Relaxed structures: R-3 MgTiO3(0001) on R-3 MnTiO3(0001)

1 cell of MgTiO3(0001) on 1 of MnTiO3(0001), with [2-1-10] along [1-210]; the film is strained by +1.4% and +1.4% in the plane and −0.6% along its normal. The learned potential PET-MAD placed the film on the substrate, for up to three pairs of terminations. DFT then relaxed up to 6 Å on each side of the interface, with the rest of the substrate held and the rest of the film rigid, and the same atoms of each slab alone.

The interface (8 Mg, 8 Mn, 48 O and 16 Ti atoms), relaxed in r2SCAN+rVV10:
80
Lattice="5.113 0 0 -2.5565 4.428 0 0 0 48" pbc="T T F"
Mn 2.553 4.427 6.556
O 1.883 0.045 6.832
O 4.13 1.609 6.832
O 1.65 2.772 6.834
Ti -0.003 2.952 7.632
Ti 2.553 1.476 8.15
O 0.862 1.614 9.003
O -1.589 2.873 9.002
O 0.726 4.368 9.002
Mn 0 0.001 9.934
Mn 0 2.953 10.505
O 1.557 0.114 11.403
O 4.236 1.292 11.403
O 1.876 3.022 11.403
Ti 2.557 1.476 12.236
Ti 0 0 12.785
O 3.433 0.184 13.617
O 0.999 1.363 13.617
O 3.237 2.881 13.617
Mn 0 2.952 14.517
Mn 2.557 1.476 15.218
O -0.68 1.546 16.118
O 1.557 3.066 16.118
O -0.877 4.244 16.118
Ti 0 0 16.951
Ti 0 2.952 17.499
O 0.68 1.405 18.332
O -1.679 3.136 18.332
O 0.999 4.314 18.332
Mn 2.557 1.476 19.193
Mn 0.001 0.001 19.914
O 1.877 0.077 20.779
O 4.111 1.589 20.779
O 1.684 2.767 20.779
Ti 0.001 2.954 21.59
Ti 2.558 1.478 22.162
O 0.879 1.683 22.978
O -1.538 2.83 22.977
O 0.664 4.35 22.977
Mn 0.002 0.003 23.816
Mg 0.002 2.955 24.496
O 1.573 0.09 25.37
O 4.255 1.321 25.37
O 1.848 3.028 25.37
Ti 2.559 1.48 26.152
Ti 0.002 0.004 26.773
O 3.422 0.176 27.555
O 0.998 1.384 27.555
O 3.256 2.879 27.554
Mg 0.002 2.956 28.429
Mg 2.559 1.48 29.049
O -0.692 1.549 29.926
O 1.568 3.058 29.926
O -0.868 4.26 29.925
Ti 0.003 0.004 30.724
Ti 0.003 2.956 31.338
O 0.696 1.41 32.137
O -1.681 3.129 32.137
O 0.994 4.33 32.137
Mg 2.559 1.48 33.009
Mg 0.003 0.004 33.627
O 1.865 0.073 34.499
O 4.125 1.582 34.5
O 1.688 2.784 34.499
Ti 0.003 2.956 35.298
Ti 2.559 1.48 35.912
O 0.875 1.653 36.711
O -1.562 2.854 36.71
O 0.696 4.362 36.71
Mg 0.002 0.004 37.613
Mg 0.001 2.956 38.17
O 1.594 0.081 39.111
O 4.253 1.343 39.112
O 1.83 3.015 39.111
Ti 2.558 1.478 39.963
Ti 0.002 0.001 40.483
O 3.463 0.181 41.281
O 0.984 1.343 41.279
O 3.23 2.91 41.283
Mg 0.003 2.953 41.547

The strained slab of R-3 MgTiO3(0001) alone (8 Mg, 24 O and 8 Ti atoms), relaxed in r2SCAN+rVV10:
40
Lattice="5.113 0 0 -2.5565 4.428 0 0 0 30.24" pbc="T T F"
Mg 0.002 2.956 6.933
O 1.58 0.138 7.154
O 4.21 1.303 7.154
O 1.886 2.999 7.154
Ti 2.559 1.48 7.957
Ti 0.002 0.004 8.457
O 3.42 0.14 9.323
O 0.968 1.404 9.323
O 3.288 2.896 9.323
Mg 0.003 2.956 10.266
Mg 2.559 1.48 10.829
O -0.691 1.549 11.728
O 1.569 3.058 11.728
O -0.868 4.26 11.727
Ti 0.004 0.004 12.526
Ti 0.004 2.956 13.14
O 0.696 1.41 13.939
O -1.681 3.129 13.939
O 0.995 4.33 13.939
Mg 2.56 1.48 14.811
Mg 0.003 0.004 15.429
O 1.865 0.073 16.301
O 4.125 1.582 16.302
O 1.689 2.784 16.301
Ti 0.004 2.956 17.099
Ti 2.56 1.48 17.713
O 0.876 1.653 18.512
O -1.562 2.854 18.512
O 0.696 4.362 18.512
Mg 0.002 0.004 19.415
Mg 0.002 2.956 19.972
O 1.595 0.081 20.912
O 4.254 1.343 20.914
O 1.83 3.016 20.913
Ti 2.559 1.478 21.765
Ti 0.002 0.001 22.285
O 3.463 0.181 23.082
O 0.984 1.343 23.081
O 3.23 2.91 23.085
Mg 0.003 2.953 23.349
